Relaxed structures from a DFT study of the 180° domain wall on (11-20) in wurtzite Zn0.750Mg0.250O

They can include metastable forms and reference structures, such as a clean host or a free molecule. Learned potentials proposed many of the starting structures, and made any amorphous part.

The alloy with the wall at one place (30 Mg, 120 O and 90 Zn atoms), relaxed in r2SCAN+rVV10:
240
Lattice="10.336 0 0 0 11.2073 0 0.0194 2.803 24.4094" pbc="T T T"
O 0.17 4.942 0.848
O 2.795 3.096 0.859
Mg 4.79 3.097 0.855
O 7.895 3.062 0.851
Zn 9.934 3.095 0.865
Zn 2.199 4.939 0.871
O 5.345 4.947 0.854
Zn 7.379 4.929 0.856
O 2.766 8.684 0.861
Zn 4.795 8.712 0.887
O 7.902 8.689 0.866
Zn 9.939 8.697 0.863
Zn 2.188 10.525 0.873
Mg 7.368 10.546 0.865
O 0.151 10.557 0.861
O 5.363 10.561 0.861
Zn 4.752 5.89 2.448
O 2.753 0.285 2.471
Mg 9.929 0.302 2.47
O 5.356 2.133 2.457
Zn 7.331 2.114 2.472
O 0.194 2.156 2.463
Zn 2.165 2.167 2.452
O 2.773 5.888 2.475
O 7.951 5.883 2.458
Zn 9.925 5.877 2.456
Zn 2.153 7.75 2.46
Mg 7.345 7.741 2.468
O 0.174 7.755 2.474
O 5.378 7.751 2.481
Zn 4.733 11.476 2.469
O 7.967 11.47 2.474
O 2.781 3.082 4.082
Zn 4.759 3.072 4.071
O 7.953 3.071 4.079
Zn 9.928 3.095 4.084
O 5.364 4.941 4.067
Zn 7.337 4.93 4.059
O 0.194 4.962 4.091
Zn 2.17 4.95 4.104
O 2.742 8.68 4.096
Zn 4.722 8.69 4.082
O 7.956 8.694 4.072
Mg 9.921 8.679 4.105
O 5.37 10.549 4.086
O 0.166 10.551 4.079
Zn 2.146 10.56 4.096
Mg 7.338 10.556 4.091
Zn 2.179 2.148 5.699
O 0.2 2.151 5.699
O 5.363 2.152 5.701
Zn 7.34 2.151 5.705
O 2.806 5.886 5.706
Mg 4.773 5.86 5.681
O 7.925 5.889 5.686
Zn 9.903 5.896 5.709
Mg 2.173 7.735 5.726
O 5.331 7.741 5.701
O 0.208 7.753 5.707
Zn 7.312 7.766 5.672
O 2.767 11.481 5.714
Zn 4.743 11.491 5.693
O 7.943 11.491 5.698
Zn 9.92 11.491 5.71
O 2.78 3.08 7.324
Zn 4.764 3.091 7.324
O 7.957 3.092 7.312
Zn 9.932 3.089 7.314
O 0.198 4.957 7.317
Zn 2.175 4.952 7.318
O 5.356 4.965 7.32
Zn 7.328 4.952 7.31
O 2.801 8.698 7.309
Mg 4.772 8.696 7.316
O 7.919 8.692 7.311
Zn 9.897 8.684 7.315
O 0.204 10.549 7.32
Mg 2.169 10.552 7.337
O 5.34 10.564 7.326
Zn 7.32 10.577 7.312
O 0.195 2.15 8.935
O 5.359 2.16 8.947
Zn 7.335 2.165 8.921
O 2.804 5.888 8.935
O 7.939 5.887 8.932
Zn 9.917 5.889 8.934
O 0.202 7.753 8.927
Zn 2.184 7.757 8.922
O 5.354 7.756 8.931
Zn 7.328 7.757 8.946
O 2.798 11.491 8.935
Mg 4.764 11.509 8.94
O 7.928 11.493 8.94
Zn 9.902 11.493 8.918
Zn 2.171 2.148 8.953
Mg 4.776 5.885 8.95
Zn 9.911 3.094 10.54
O 0.197 4.956 10.55
Zn 2.17 4.957 10.548
Zn 7.323 4.951 10.549
Zn 9.929 8.679 10.545
O 0.187 10.559 10.542
Zn 2.166 10.567 10.549
O 5.387 10.575 10.547
O 2.799 3.089 10.56
Mg 4.771 3.09 10.563
O 7.936 3.083 10.557
O 5.35 4.958 10.568
O 2.781 8.696 10.551
Zn 4.764 8.713 10.552
O 7.956 8.689 10.552
Mg 7.355 10.549 10.558
Mg 7.354 2.138 12.172
O 0.182 2.157 12.17
Zn 2.158 2.159 12.173
O 5.39 2.161 12.173
O 2.812 5.891 12.165
Mg 4.781 5.903 12.188
O 7.942 5.882 12.172
Zn 9.917 5.885 12.17
O 0.207 7.745 12.163
Zn 2.181 7.749 12.17
O 5.371 7.762 12.163
Zn 7.352 7.759 12.181
O 2.784 11.497 12.174
Zn 4.768 11.503 12.179
O 7.94 11.488 12.165
Zn 9.911 11.49 12.164
O 2.805 3.083 13.771
Mg 4.805 3.079 13.793
O 7.906 3.071 13.786
Zn 9.945 3.111 13.781
Zn 2.215 4.927 13.752
O 5.345 4.938 13.774
Zn 7.379 4.932 13.789
O 0.188 4.953 13.774
O 2.767 8.703 13.776
Zn 4.8 8.726 13.756
O 7.931 8.683 13.79
Zn 9.962 8.692 13.759
Zn 2.186 10.549 13.766
Mg 7.398 10.539 13.775
O 0.141 10.558 13.783
O 5.399 10.566 13.781
Zn 2.814 2.125 15.489
O 4.857 2.132 15.501
Zn 7.982 2.143 15.519
O 10.01 2.155 15.487
Zn 0.24 5.906 15.496
O 2.265 5.882 15.476
Zn 5.397 5.893 15.48
O 7.434 5.891 15.493
Zn 2.834 7.726 15.484
Mg 8.008 7.735 15.495
O 4.872 7.761 15.473
O 10 7.751 15.494
Mg 0.222 11.51 15.49
O 2.215 11.493 15.495
Zn 5.436 11.495 15.522
O 7.486 11.477 15.493
Zn 0.274 3.099 17.077
O 2.249 3.082 17.095
Zn 5.431 3.085 17.109
O 7.407 3.086 17.119
Zn 2.851 4.948 17.085
Zn 8.016 4.949 17.09
O 4.826 4.954 17.096
O 9.995 4.957 17.099
Zn 0.294 8.675 17.095
O 2.272 8.686 17.089
Mg 5.44 8.688 17.087
O 7.404 8.684 17.092
O 4.819 10.546 17.105
Zn 8.048 10.541 17.123
O 10.029 10.549 17.104
Mg 2.856 10.553 17.074
Mg 2.841 2.168 18.723
O 4.803 2.15 18.717
Zn 0.274 5.882 18.72
O 2.251 5.875 18.719
Zn 5.435 5.894 18.714
O 7.414 5.892 18.71
Zn 2.87 7.739 18.71
O 4.846 7.766 18.711
Zn 8.029 7.764 18.722
O 10.009 7.755 18.719
Zn 0.312 11.475 18.729
O 2.29 11.495 18.702
Mg 5.439 11.51 18.701
O 7.405 11.485 18.723
Zn 8.049 13.338 18.714
O 10.027 13.35 18.709
Zn 0.27 3.092 20.332
O 2.244 3.088 20.336
Zn 5.444 3.087 20.315
O 7.422 3.076 20.324
Zn 8.026 4.944 20.311
O 4.837 4.96 20.338
O 10 4.955 20.339
Zn 0.302 8.701 20.326
O 2.281 8.679 20.34
Mg 5.444 8.665 20.345
O 7.41 8.7 20.334
O 4.869 10.541 20.311
Zn 2.887 10.553 20.321
Mg 8.034 10.559 20.327
O 9.999 10.557 20.334
Zn 2.86 4.953 20.354
O 7.436 5.891 21.938
O 10.028 7.747 21.943
Zn 8.046 7.761 21.945
O 2.261 11.48 21.947
Zn 5.451 11.495 21.931
O 7.43 11.48 21.944
Zn 2.861 13.351 21.944
O 4.832 13.354 21.937
O 10.004 13.353 21.95
Mg 0.26 5.877 21.958
O 2.222 5.896 21.958
Zn 5.455 5.892 21.969
Mg 2.855 7.743 21.97
O 4.814 7.749 21.951
Zn 0.288 11.487 21.955
Zn 8.021 13.35 21.953
Zn 0.253 3.095 23.549
Mg 5.401 3.09 23.541
O 7.4 3.074 23.55
Zn 2.835 4.944 23.54
Zn 7.989 4.91 23.535
Zn 0.239 8.721 23.547
Zn 5.417 8.693 23.547
O 9.984 10.558 23.548
O 2.295 3.08 23.568
O 4.866 4.945 23.561
O 10.016 4.941 23.558
O 2.269 8.694 23.561
O 7.449 8.691 23.553
Zn 2.848 10.536 23.553
O 4.886 10.564 23.565
Mg 7.984 10.553 23.568
